Relaxed structures from a DFT study of a neutral Be atom on Ga's site in H-covered GaN(0001)-2×2 with N adatoms

They can include metastable forms and reference structures, such as a clean host or a free molecule. Learned potentials proposed many of the starting structures, and made any amorphous part.

A slab (B3BeF9Ga59H15N63, net moment 1 μB), relaxed in r2SCAN+rVV10 with the first 45 atoms held:
150
Lattice="11.0051 0 0 -5.5026 9.5307 0 0 0 27.5" pbc="T T F"
F 0.544 0.077 6
F 2.546 1.078 6
F 7.915 2.021 6
F 6.047 3.254 6
F 8.049 4.255 6
F 2.412 5.198 6
F 0.545 6.431 6
F 2.546 7.432 6
F -3.091 8.375 6
B 1.834 0 6.457
B 7.337 3.177 6.457
B 1.834 6.354 6.457
H 7.337 0 6.987
H -0.917 1.588 6.987
H 4.586 1.588 6.987
H 1.834 3.177 6.987
H -0.917 4.765 6.987
H 4.585 4.765 6.987
H -3.668 6.354 6.987
H -0.917 7.942 6.987
H 4.585 7.942 6.987
N 1.834 0 7.997
N 7.337 0 7.997
N -0.917 1.588 7.997
N 4.586 1.588 7.997
N 1.834 3.177 7.997
N 7.337 3.177 7.997
N -0.917 4.765 7.997
N 4.585 4.765 7.997
N -3.668 6.354 7.997
N 1.834 6.354 7.997
N -0.917 7.942 7.997
N 4.585 7.942 7.997
Ga 3.668 0 8.635
Ga 9.171 0 8.635
Ga 0.917 1.588 8.635
Ga 6.42 1.588 8.635
Ga -1.834 3.177 8.635
Ga 3.668 3.177 8.635
Ga 0.917 4.765 8.635
Ga 6.42 4.765 8.635
Ga -1.834 6.354 8.635
Ga 3.668 6.354 8.635
Ga -4.585 7.942 8.635
Ga 0.917 7.942 8.635
N 3.664 0.002 10.584
N 9.182 0.007 10.57
N 0.908 1.594 10.56
N 6.419 1.583 10.58
N -1.816 3.17 10.578
N 3.658 3.175 10.576
N 0.914 4.754 10.578
N 6.418 4.775 10.582
N -1.837 6.352 10.566
N 3.672 6.356 10.574
N 0.916 7.944 10.582
N 6.417 7.943 10.578
Ga 1.809 0.022 11.243
Ga 4.584 1.587 11.214
Ga 7.354 3.181 11.196
Ga -0.915 4.763 11.222
Ga 4.58 4.769 11.214
Ga 1.834 6.34 11.215
Ga -3.67 6.368 11.231
Ga -0.922 7.941 11.214
Ga 4.587 7.943 11.222
Ga 1.85 9.527 11.213
Ga -0.892 1.59 11.277
Ga 1.807 3.155 11.259
N 7.371 3.183 13.147
N 1.763 0.09 13.183
N -0.815 1.588 13.214
N 4.591 1.59 13.177
N 1.764 3.088 13.192
N -0.921 4.773 13.161
N 4.571 4.765 13.158
N 1.832 6.327 13.171
N -3.67 6.381 13.179
N -0.932 7.941 13.157
N 4.581 7.937 13.161
N 1.87 9.525 13.156
Ga 6.462 1.59 13.728
Ga 3.597 3.184 13.729
Ga -1.907 9.524 13.724
Ga 9.229 0.019 13.809
Be 0.914 1.588 13.788
Ga -1.778 3.158 13.804
Ga 0.905 4.712 13.804
Ga 6.421 4.766 13.765
Ga -1.83 6.342 13.815
Ga 3.671 6.366 13.81
Ga 0.919 7.939 13.765
Ga -4.597 8 13.804
N 0.926 1.588 15.569
N 6.44 1.589 15.712
N 3.661 3.19 15.716
N 6.416 4.758 15.692
N 0.913 7.949 15.692
N -1.843 9.516 15.713
N -1.826 3.199 15.775
N 0.894 4.76 15.775
N -1.82 6.34 15.78
N 3.682 6.367 15.777
N 6.397 7.948 15.775
N 3.677 9.509 15.778
Ga 4.586 1.588 15.964
Ga 1.803 0.055 16.317
Ga -0.853 1.589 16.296
Ga 1.802 3.122 16.317
Ga 7.322 6.342 16.339
Ga 1.82 6.366 16.34
Ga 7.333 3.195 16.359
Ga 4.604 4.759 16.361
Ga -0.899 7.949 16.361
Ga 1.83 9.513 16.359
Ga -0.916 4.764 16.479
Ga 4.586 7.943 16.479
N 1.846 0.049 18.249
N -0.856 1.589 18.225
N 1.846 3.129 18.249
N 7.293 3.188 18.275
N 4.619 4.732 18.276
N 7.309 6.307 18.252
N 1.807 6.402 18.252
N -0.884 7.977 18.276
N 1.79 9.52 18.274
N -0.918 4.767 18.685
N 4.585 7.941 18.685
Ga 9.104 0.145 18.99
Ga 0.926 1.589 18.982
Ga 9.104 3.033 18.991
Ga 1.076 4.764 18.991
Ga 6.417 4.759 18.999
Ga 3.583 6.217 19.007
Ga -1.92 6.492 19.006
Ga -4.426 7.945 18.991
Ga 0.914 7.95 18.999
Ga 3.566 3.34 19.138
Ga -1.937 9.369 19.139
Ga 6.618 1.589 19.154
N 4.586 1.589 19.347
N 8.314 1.589 20.253
N 2.721 4.794 20.254
N -2.781 7.914 20.253
H 0.924 1.589 20.561
H 6.419 4.76 20.576
H 0.917 7.948 20.576
H 8.354 1.588 21.268
H 2.703 4.807 21.269
H -2.8 7.9 21.269
